Relaxed point defects in Sr4Sb2O (I4/mmm)

Each is one defect in a periodic cell, named by the atoms that it adds and removes. Nearby atoms may have rearranged, and its site needn't be the most stable one. Unless it was free, the lattice is the bulk crystal's, which may come from another functional.

Sr in place of one Sb atom (O8Sb15Sr33, charge +2, atomic moments summing to 0.2 μB), loosely relaxed in r2SCAN+rVV10:
56
Lattice="-9.9139 0 0 0 -9.9139 0 -4.957 -4.957 17.2082" pbc="T T T"
Sr -4.854 -7.419 0.041
Sr -7.344 -4.949 0.022
Sr -9.821 -2.497 0.022
O -9.77 -9.902 0.094
O -4.859 -9.91 0.11
Sr -2.379 -9.911 0.106
Sr -2.392 -4.952 0.115
Sr -4.857 -2.484 0.053
O -9.836 -4.952 0.168
O -4.854 -4.948 0.25
Sb -7.305 -7.387 2.34
Sb -7.33 -2.5 2.371
Sb -2.35 -7.501 2.527
Sb -2.345 -2.423 2.538
Sr -9.394 -9.866 2.567
Sr -5.055 -9.912 2.83
Sr -9.814 -4.973 2.925
Sr -4.935 -4.957 2.875
Sr -1.789 -9.943 4.774
Sr -7.462 -7.399 5.713
Sr -7.45 -2.501 5.726
Sr -2.676 -6.985 5.881
Sr -2.708 -2.892 5.949
Sb -4.859 -9.93 6.181
Sb -5.145 -4.962 6.279
Sb -9.974 -4.946 6.254
O -7.497 -7.459 8.337
O -7.509 -2.454 8.355
Sr -7.449 -9.913 8.538
Sr -9.96 -7.454 8.548
O -2.535 -7.419 8.495
Sr -9.984 -12.373 8.552
Sr -2.563 -9.931 8.624
Sr -5.03 -7.441 8.622
Sr -7.531 -4.959 8.606
O -2.572 -2.54 8.638
Sr -5.045 -12.408 8.667
Sr -12.424 -4.974 8.838
Sb -9.923 -9.913 10.925
Sb -5.034 -9.911 10.976
Sb -9.912 -4.976 10.998
Sb -5.052 -4.976 11.01
Sr -12.408 -12.387 11.538
Sr -7.484 -12.39 11.613
Sr -12.399 -7.477 11.576
Sr -7.466 -7.443 11.625
Sr -9.847 -9.911 14.261
Sr -4.906 -9.909 14.302
Sr -9.803 -4.955 14.311
Sr -4.915 -4.955 14.322
Sb -12.302 -12.359 14.837
Sb -12.301 -7.462 14.85
Sb -7.362 -12.37 14.909
Sb -7.365 -7.448 14.922
Sr -12.253 -4.95 17.048
Sr -14.775 -12.358 17.203

Sr in place of one Sb atom (O8Sb15Sr33, charge +4, atomic moments summing to 0.2 μB), relaxed in r2SCAN+rVV10:
56
Lattice="-9.9139 0 0 0 -9.9139 0 -4.957 -4.957 17.2082" pbc="T T T"
Sr -9.842 -7.402 0.005
Sr -7.365 -4.959 0.044
O -9.799 -9.919 0.093
O -4.898 -9.913 0.144
Sr -2.421 -9.916 0.082
Sr -4.887 -7.417 0.055
Sr -2.417 -4.958 0.112
Sr -4.884 -2.497 0.06
O -9.858 -4.959 0.197
O -4.879 -4.957 0.328
Sb -7.385 -7.419 2.398
Sb -7.378 -2.497 2.387
Sr -9.47 -9.925 2.511
Sb -2.374 -7.49 2.523
Sb -2.371 -2.427 2.532
Sr -5.185 -9.909 2.765
Sr -9.814 -4.954 2.898
Sr -4.96 -4.963 2.869
Sr -2.129 -9.911 4.54
Sr -7.353 -7.309 5.738
Sr -7.348 -2.596 5.717
Sr -2.653 -6.932 5.875
Sr -2.65 -2.958 5.902
Sb -4.89 -9.915 6.172
Sb -9.911 -4.96 6.255
Sb -5.076 -4.953 6.299
O -7.477 -7.475 8.274
O -7.476 -2.436 8.276
O -2.485 -7.418 8.386
O -2.483 -2.494 8.39
Sr -4.995 -12.4 8.637
Sr -7.382 -9.913 8.615
Sr -9.921 -7.375 8.635
Sr -4.99 -7.427 8.632
Sr -7.459 -4.953 8.624
Sr -9.917 -2.539 8.635
Sr -2.555 -9.911 8.652
Sr -12.415 -4.959 8.822
Sb -9.906 -9.913 10.866
Sb -4.976 -9.913 10.973
Sb -9.889 -4.96 11.01
Sb -5.003 -4.956 11.016
Sr -12.395 -12.378 11.654
Sr -7.421 -12.398 11.694
Sr -12.4 -7.449 11.656
Sr -7.421 -7.431 11.691
Sr -9.855 -9.914 14.241
Sr -4.918 -9.918 14.325
Sr -9.809 -4.956 14.34
Sr -4.94 -4.957 14.352
Sb -7.385 -12.375 14.939
Sb -12.311 -12.347 14.876
Sb -12.309 -7.482 14.875
Sb -7.39 -7.459 14.938
Sr -12.282 -4.959 17.025
Sr -14.8 -7.475 17.203

Sr in place of one Sb atom (O8Sb15Sr33, charge -2, atomic moments summing to 0.3 μB), relaxed in r2SCAN+rVV10:
56
Lattice="-9.9139 0 0 0 -9.9139 0 -4.957 -4.957 17.2082" pbc="T T T"
Sr -2.403 -4.94 0.006
Sb -7.307 -7.367 2.263
Sb -7.309 -2.511 2.269
Sb -2.389 -7.458 2.371
Sb -2.394 -2.431 2.363
Sr -9.593 -9.903 2.546
Sr -4.936 -4.961 2.912
Sr -4.962 -9.895 2.981
Sr -9.849 -4.917 3.046
Sr -10.672 -9.995 5.521
Sr -7.503 -7.48 5.61
Sr -2.664 -7.092 5.633
Sr -7.511 -2.393 5.59
Sr -2.744 -2.868 5.651
Sb -4.821 -9.927 6.238
Sb -5.155 -4.988 6.281
Sb -9.998 -4.945 6.308
Sr -10.003 -12.365 8.642
Sr -7.521 -9.936 8.603
Sr -10.023 -7.497 8.62
Sr -5.028 -12.397 8.694
Sr -2.538 -9.924 8.703
Sr -5.026 -7.468 8.684
Sr -7.556 -4.973 8.668
O -7.506 -7.458 8.831
Sr -12.436 -4.972 8.808
O -7.491 -12.409 8.888
O -12.494 -12.445 8.996
O -12.496 -7.406 9.016
Sb -5.041 -9.929 11.032
Sb -9.96 -4.976 11.046
Sb -5.054 -4.973 11.029
Sb -9.953 -9.922 11.059
Sr -12.426 -12.376 11.504
Sr -7.513 -12.379 11.467
Sr -12.426 -7.479 11.505
Sr -7.515 -7.472 11.455
Sr -9.844 -9.9 14.347
Sr -4.931 -9.904 14.318
Sr -9.822 -4.947 14.311
Sr -4.925 -4.943 14.279
Sb -12.333 -12.384 14.822
Sb -7.359 -12.387 14.833
Sb -12.33 -7.417 14.824
Sb -7.357 -7.415 14.835
O -14.809 -9.896 17
O -9.824 -9.899 17.007
O -9.824 -4.941 17.009
Sr -14.789 -12.347 17.148
Sr -12.317 -9.896 17.141
Sr -14.794 -7.447 17.142
Sr -12.27 -4.939 17.069
O -14.763 -14.855 17.183
Sr -7.364 -14.856 17.203
Sr -9.826 -12.375 17.161
Sr -9.823 -7.422 17.159

Sr in place of one Sb atom (O8Sb15Sr33, charge -4, atomic moments summing to 0.3 μB), relaxed in r2SCAN+rVV10:
56
Lattice="-9.9139 0 0 0 -9.9139 0 -4.957 -4.957 17.2082" pbc="T T T"
Sb -2.438 -7.417 2.221
Sb -7.308 -2.488 2.244
Sb -2.422 -2.436 2.242
Sb -7.313 -7.376 2.27
Sr -9.781 -9.853 2.579
Sr -4.855 -4.948 2.957
Sr -4.8 -9.892 3.05
Sr -9.975 -4.895 3.089
Sr -2.546 -7.145 5.507
Sr -2.755 -2.836 5.516
Sr -7.419 -2.453 5.544
Sr -7.523 -7.453 5.592
Sr -10.346 -10.215 5.692
Sb -4.967 -9.924 6.297
Sb -5.13 -5.012 6.318
Sb -9.953 -4.863 6.347
Sr -10.014 -7.47 8.645
Sr -10.003 -12.384 8.707
Sr -5.026 -12.402 8.715
Sr -7.543 -9.951 8.651
Sr -2.535 -9.946 8.679
Sr -5.02 -7.476 8.66
Sr -7.533 -4.963 8.697
Sr -2.53 -4.965 8.767
O -7.503 -7.451 8.906
O -7.47 -12.422 9.034
O -12.487 -7.415 9.027
O -12.512 -12.446 9.107
Sb -5.024 -9.918 11.041
Sb -9.969 -9.916 11.097
Sb -9.967 -4.984 11.057
Sb -5.035 -4.988 11.055
Sr -12.44 -12.385 11.54
Sr -7.504 -12.388 11.509
Sr -12.44 -7.471 11.505
Sr -7.509 -7.466 11.464
Sr -9.884 -9.896 14.341
Sr -4.91 -9.89 14.324
Sr -9.868 -4.944 14.32
Sr -4.903 -4.942 14.316
Sb -12.351 -12.381 14.833
Sb -7.365 -12.379 14.802
Sb -12.35 -7.413 14.818
Sb -7.363 -7.411 14.783
O -9.848 -9.895 16.899
O -4.899 -9.888 16.916
O -9.846 -4.94 16.905
Sr -12.289 -14.85 17.149
Sr -7.376 -9.889 17.123
Sr -9.844 -7.42 17.15
O -14.789 -4.929 17.074
Sr -7.386 -4.931 17.114
Sr -9.849 -12.369 17.151
Sr -14.803 -12.337 17.151
Sr -12.326 -9.891 17.187
Sr -14.8 -7.434 17.153
